Relaxed structures: P63/mmc VP(10-10) on P-3m1 Ag2F(01-11)

4 cells of VP(10-10) on 4 of Ag2F(01-11), with [0001] along [2-1-10]; the film is strained by −0.1% and −4.1% in the plane and +2.6% along its normal. The learned potential PET-MAD placed the film on the substrate, for up to three pairs of terminations. DFT then relaxed up to 6 Å on each side of the interface, with the rest of the substrate held and the rest of the film rigid, and the same atoms of each slab alone.

The interface (40 Ag, 20 F, 40 P and 40 V atoms), relaxed in r2SCAN+rVV10:
140
Lattice="-5.9396 0 0 0 -12.5322 0 0 0 38.4" pbc="T T F"
F -5.935 -8.383 6.844
F -2.966 -8.383 6.844
F -4.45 -2.117 6.844
F -1.481 -2.117 6.844
Ag -4.455 -6.448 6.992
Ag -1.485 -6.448 6.992
Ag -2.97 -0.182 6.992
Ag 0 -0.182 6.992
Ag -4.461 -10.301 7.068
Ag -1.491 -10.301 7.068
Ag -2.976 -4.035 7.068
Ag -0.006 -4.035 7.068
Ag -2.969 -7.429 9.305
Ag 0 -7.429 9.305
Ag -4.454 -1.163 9.305
Ag -1.485 -1.163 9.305
Ag -2.976 -11.294 9.426
Ag -0.006 -11.294 9.426
F -4.45 -9.329 9.392
F -1.48 -9.329 9.392
Ag -4.461 -5.028 9.426
Ag -1.491 -5.028 9.426
F -5.935 -3.062 9.392
F -2.965 -3.062 9.392
F -2.97 -10.421 11.716
F 0 -10.421 11.716
Ag -4.455 -8.47 11.653
Ag -1.485 -8.47 11.653
F -4.455 -4.155 11.716
F -1.485 -4.155 11.716
Ag -2.97 -2.204 11.653
Ag 0 -2.204 11.653
Ag -4.455 -12.371 11.778
Ag -1.485 -12.371 11.778
Ag -2.97 -6.105 11.778
Ag 0 -6.105 11.778
F -4.546 -11.445 13.994
Ag -3.03 -9.56 13.958
F -5.851 -5.177 13.996
Ag -1.427 -3.293 13.96
F -1.47 -11.495 14.075
Ag -5.928 -9.521 14.091
Ag -4.538 -7.151 14.14
Ag -1.524 -7.213 14.108
F -2.987 -5.227 14.072
Ag -4.469 -3.254 14.086
Ag -5.861 -0.886 14.144
Ag -2.934 -0.946 14.108
F -3.324 -12.452 16.13
F -1.144 -6.185 16.133
Ag -1.506 -10.767 16.247
Ag -2.962 -4.505 16.243
Ag -3.196 -8.197 16.312
Ag -1.272 -1.93 16.316
Ag -4.556 -10.55 16.679
Ag -0.167 -8.308 16.681
Ag -5.852 -4.282 16.686
Ag -4.302 -2.042 16.674
F -5.131 -6.29 18.009
F -5.289 -0.024 18.007
P -2.258 -10.948 18.523
P -2.22 -7.85 18.51
P -2.226 -4.682 18.523
P -2.264 -1.585 18.51
V -3.707 -9.391 19.503
V -0.774 -9.405 19.503
V -3.718 -6.27 19.479
V -0.734 -6.267 19.481
V -3.71 -3.139 19.503
V -0.777 -3.126 19.503
V -3.751 -0.001 19.48
V -0.766 -0.003 19.477
P -5.214 -10.93 20.403
P -5.208 -7.87 20.409
P -5.209 -4.664 20.404
P -5.216 -1.604 20.408
P -2.242 -9.4 21.298
P -2.232 -6.266 21.304
P -2.242 -3.134 21.298
P -2.252 0 21.303
V -3.734 -10.966 22.233
V -0.755 -10.966 22.233
V -3.729 -7.831 22.234
V -0.75 -7.834 22.234
V -3.729 -4.7 22.233
V -0.75 -4.7 22.233
V -3.735 -1.568 22.234
V -0.756 -1.565 22.233
P -5.211 -9.4 23.193
P -5.21 -6.266 23.19
P -5.213 -3.133 23.193
P -5.214 0 23.19
P -2.242 -10.967 24.091
P -2.242 -7.834 24.091
P -2.242 -4.701 24.091
P -2.242 -1.568 24.091
V -3.727 -9.399 25.035
V -0.757 -9.4 25.035
V -3.727 -6.266 25.035
V -0.757 -6.267 25.035
V -3.727 -3.133 25.035
V -0.757 -3.134 25.035
V -3.727 0 25.035
V -0.757 -0.001 25.035
P -5.213 -10.966 25.979
P -5.213 -7.833 25.979
P -5.213 -4.7 25.979
P -5.213 -1.567 25.979
P -2.242 -9.401 26.864
P -2.242 -6.268 26.864
P -2.242 -3.135 26.864
P -2.242 -0.002 26.864
V -3.711 -10.968 27.808
V -0.774 -10.968 27.807
V -3.711 -7.835 27.808
V -0.774 -7.835 27.807
V -3.711 -4.702 27.808
V -0.774 -4.702 27.807
V -3.711 -1.569 27.808
V -0.774 -1.569 27.807
P -5.211 -9.401 28.684
P -5.211 -6.268 28.684
P -5.211 -3.135 28.684
P -5.211 -0.002 28.684
P -2.242 -10.969 29.716
P -2.242 -7.836 29.716
P -2.242 -4.703 29.716
P -2.242 -1.57 29.716
V -3.808 -9.403 30.481
V -0.677 -9.404 30.48
V -3.808 -6.27 30.481
V -0.677 -6.271 30.48
V -3.808 -3.137 30.481
V -0.677 -3.138 30.48
V -3.808 -0.004 30.481
V -0.677 -0.005 30.48
P -5.213 -10.967 31.595
P -5.213 -7.834 31.595
P -5.213 -4.701 31.595
P -5.213 -1.568 31.595

The strained slab of P63/mmc VP(10-10) alone (40 P and 40 V atoms), relaxed in r2SCAN+rVV10:
80
Lattice="-5.9396 0 0 0 -12.5322 0 0 0 26.88" pbc="T T F"
P -2.245 -10.962 6.878
P -2.245 -7.829 6.878
P -2.245 -4.696 6.878
P -2.245 -1.563 6.878
V -3.674 -12.529 7.943
V -0.816 -12.528 7.943
V -3.674 -9.395 7.943
V -0.816 -9.396 7.943
V -3.674 -6.263 7.943
V -0.816 -6.262 7.943
V -3.674 -3.129 7.943
V -0.816 -3.13 7.943
P -5.214 -10.962 8.759
P -5.215 -7.829 8.759
P -5.214 -4.696 8.759
P -5.215 -1.563 8.759
P -2.245 -12.528 9.726
P -2.245 -9.395 9.726
P -2.245 -6.262 9.726
P -2.245 -3.129 9.726
V -3.743 -10.961 10.647
V -0.747 -10.961 10.647
V -3.743 -7.828 10.647
V -0.747 -7.828 10.647
V -3.743 -4.695 10.647
V -0.747 -4.695 10.646
V -3.743 -1.562 10.647
V -0.747 -1.562 10.647
P -5.214 -12.528 11.592
P -5.215 -9.395 11.592
P -5.214 -6.262 11.592
P -5.215 -3.129 11.592
P -2.245 -10.961 12.496
P -2.245 -7.828 12.496
P -2.245 -4.695 12.496
P -2.245 -1.562 12.496
V -3.729 -12.527 13.44
V -0.76 -12.528 13.441
V -3.729 -9.394 13.44
V -0.76 -9.394 13.441
V -3.729 -6.261 13.44
V -0.76 -6.261 13.441
V -3.729 -3.127 13.44
V -0.76 -3.128 13.441
P -5.215 -10.961 14.385
P -5.215 -7.828 14.385
P -5.215 -4.695 14.385
P -5.215 -1.562 14.385
P -2.245 -12.529 15.27
P -2.245 -9.396 15.27
P -2.245 -6.262 15.27
P -2.245 -3.129 15.27
V -3.713 -10.962 16.213
V -0.777 -10.963 16.213
V -3.713 -7.829 16.213
V -0.777 -7.83 16.213
V -3.713 -4.696 16.213
V -0.777 -4.697 16.213
V -3.713 -1.563 16.213
V -0.777 -1.564 16.213
P -5.214 -12.529 17.09
P -5.214 -9.396 17.09
P -5.214 -6.263 17.09
P -5.214 -3.13 17.09
P -2.244 -10.964 18.121
P -2.244 -7.831 18.121
P -2.244 -4.698 18.121
P -2.244 -1.565 18.121
V -3.81 -12.531 18.887
V -3.81 -9.398 18.887
V -0.679 -9.398 18.885
V -3.81 -6.264 18.887
V -0.679 -6.265 18.885
V -3.81 -3.131 18.887
V -0.679 -3.132 18.885
V -0.679 0.001 18.885
P -5.215 -10.962 20
P -5.215 -7.829 20
P -5.215 -4.696 20
P -5.215 -1.563 20
